Relaxed structures: Fm-3m Pd(100) on Fm-3m BaO(100)

10 cells of Pd(100) on 5 of BaO(100), with [021] along [01-3]; the film is strained by +0.1% and +0.1% in the plane and +0.0% along its normal. The learned potential PET-MAD placed the film on the substrate, for up to three pairs of terminations. DFT then relaxed up to 6 Å on each side of the interface, with the rest of the substrate held and the rest of the film rigid, and the same atoms of each slab alone.

The interface (Ba35O35Pd60), relaxed in r2SCAN+rVV10:
130
Lattice="3.9007 7.8013 0 -7.8013 3.9007 0 0 0 43.2" pbc="T T F"
Ba -3.901 3.9 7.226
Ba 0 3.9 7.226
Ba -3.901 7.8 7.226
Ba -0.001 7.8 7.226
Ba 3.9 7.8 7.226
O -1.955 1.942 7.365
O -5.856 5.843 7.365
O -1.955 5.843 7.365
O 1.946 5.843 7.365
O -1.955 9.743 7.365
O -0.007 0.004 9.898
O -3.908 3.905 9.898
O -0.007 3.905 9.898
O -3.908 7.806 9.898
O -0.007 7.806 9.898
Ba -1.947 1.954 9.956
Ba -5.848 5.855 9.956
Ba -1.947 5.855 9.956
Ba 1.953 5.855 9.956
Ba -1.947 9.755 9.956
Ba 0 0 12.736
O -1.95 1.95 12.736
Ba -3.901 3.901 12.736
Ba 0 3.901 12.736
O -5.851 5.851 12.736
O -1.95 5.851 12.736
O 1.95 5.851 12.736
Ba -3.901 7.801 12.736
Ba 0 7.801 12.736
O -1.95 9.752 12.736
O 0 0 15.495
Ba -1.95 1.95 15.495
O -3.901 3.901 15.495
O 0 3.901 15.495
Ba -5.851 5.851 15.495
Ba -1.95 5.851 15.495
Ba 1.95 5.851 15.495
O -3.901 7.801 15.495
O 0 7.801 15.495
Ba -1.95 9.752 15.495
Ba 0 0 18.253
O -1.95 1.95 18.253
Ba -3.901 3.901 18.253
Ba 0 3.901 18.253
O -5.851 5.851 18.253
O -1.95 5.851 18.253
O 1.95 5.851 18.253
Ba -3.901 7.801 18.253
Ba 0 7.801 18.253
O -1.95 9.752 18.253
O 0.003 7.803 20.946
Ba -1.931 1.943 21.022
O -3.846 3.879 21.022
O -0.05 3.926 21.022
Ba 1.944 5.835 21.022
Ba -5.849 5.851 20.953
Ba -1.964 5.861 21.023
O -3.874 7.856 21.022
Ba -1.938 9.769 21.023
O -3.922 11.651 21.023
O -5.846 5.855 23.418
Ba 0.005 7.805 23.645
O -1.936 1.845 23.79
Ba -0.018 3.816 23.784
Ba -7.71 3.879 23.783
Ba -3.872 3.991 23.783
O 1.848 5.848 23.791
O -1.952 5.965 23.791
Ba -3.983 7.827 23.784
O -1.834 9.764 23.791
Pd -2.202 1.347 25.922
Pd 1.35 6.119 25.922
Pd -1.681 6.468 25.923
Pd -1.33 9.499 25.923
Pd 0.82 3.481 26.548
Pd -1.94 3.908 26.483
Pd -4.699 4.338 26.549
Pd -7.362 4.718 26.547
Pd -3.89 9.76 26.483
Pd -4.319 7.002 26.55
Pd 0.011 7.809 27.759
Pd -3.541 2.589 28.216
Pd -0.339 5.227 28.217
Pd 2.593 7.461 28.215
Pd -2.571 8.16 28.217
Pd -0.832 2.345 28.348
Pd 2.348 4.752 28.349
Pd -3.048 5.472 28.349
Pd -2.327 10.869 28.349
Pd -5.841 5.86 28.467
Pd 0.348 0.777 30.233
Pd 0.778 3.572 30.233
Pd -1.94 3.909 30.211
Pd -4.658 4.247 30.233
Pd 1.167 6.307 30.203
Pd -1.493 6.653 30.204
Pd -4.228 7.042 30.233
Pd 1.514 8.966 30.203
Pd -1.146 9.314 30.204
Pd -3.89 9.761 30.211
Pd -0.77 2.349 32.15
Pd -3.5 2.739 32.15
Pd -6.231 3.129 32.15
Pd -0.38 5.079 32.15
Pd -3.11 5.47 32.15
Pd -5.84 5.859 32.15
Pd 2.741 7.42 32.15
Pd 0.011 7.81 32.15
Pd -2.72 8.2 32.15
Pd -5.45 8.59 32.15
Pd -2.33 1.178 34.079
Pd 0.791 3.518 34.079
Pd -1.94 3.908 34.079
Pd -4.67 4.298 34.079
Pd -7.401 4.689 34.079
Pd 1.181 6.249 34.079
Pd -1.55 6.639 34.079
Pd -4.28 7.029 34.079
Pd -1.16 9.369 34.079
Pd -3.89 9.759 34.079
Pd -0.768 2.348 35.996
Pd -3.499 2.738 35.996
Pd -6.229 3.128 35.996
Pd -0.378 5.079 35.996
Pd -3.109 5.469 35.996
Pd -5.839 5.859 35.996
Pd 2.742 7.419 35.996
Pd 0.012 7.809 35.996
Pd -2.719 8.199 35.996
Pd -5.449 8.589 35.996

The strained slab of Fm-3m Pd(100) alone (Pd60), relaxed in r2SCAN+rVV10:
60
Lattice="3.9007 7.8013 0 -7.8013 3.9007 0 0 0 23.04" pbc="T T F"
Pd -2.328 1.18 6.712
Pd 0.789 3.517 6.712
Pd -1.938 3.911 6.711
Pd -4.667 4.303 6.711
Pd -7.397 4.687 6.711
Pd 1.182 6.249 6.712
Pd -1.548 6.643 6.711
Pd -4.281 7.031 6.712
Pd -1.157 9.373 6.712
Pd -3.887 9.762 6.71
Pd -0.769 2.349 8.628
Pd -3.5 2.742 8.629
Pd -6.231 3.128 8.63
Pd -0.381 5.08 8.629
Pd -3.11 5.471 8.627
Pd -5.841 5.858 8.629
Pd 2.741 7.42 8.628
Pd 0.011 7.811 8.629
Pd -2.721 8.201 8.628
Pd -5.452 8.589 8.628
Pd -2.33 1.179 10.557
Pd 0.788 3.518 10.558
Pd -1.942 3.91 10.558
Pd -4.672 4.3 10.557
Pd -7.402 4.689 10.558
Pd 1.18 6.249 10.557
Pd -1.552 6.641 10.557
Pd -4.282 7.029 10.557
Pd -1.16 9.371 10.558
Pd -3.892 9.76 10.557
Pd -0.772 2.348 12.484
Pd -3.502 2.738 12.484
Pd -6.232 3.128 12.484
Pd -0.381 5.079 12.484
Pd -3.112 5.469 12.484
Pd -5.842 5.859 12.484
Pd 2.739 7.419 12.484
Pd 0.009 7.809 12.484
Pd -2.722 8.199 12.484
Pd -5.452 8.589 12.484
Pd -2.332 1.177 14.413
Pd 0.789 3.518 14.413
Pd -1.942 3.908 14.413
Pd -4.672 4.298 14.413
Pd -7.403 4.688 14.413
Pd 1.179 6.248 14.413
Pd -1.552 6.638 14.413
Pd -4.282 7.028 14.413
Pd -1.162 9.368 14.413
Pd -3.892 9.759 14.413
Pd -0.77 2.347 16.33
Pd -3.501 2.737 16.33
Pd -6.231 3.128 16.33
Pd -0.38 5.078 16.33
Pd -3.111 5.468 16.33
Pd -5.841 5.858 16.33
Pd 2.74 7.418 16.33
Pd 0.01 7.808 16.33
Pd -2.721 8.198 16.33
Pd -5.451 8.588 16.33
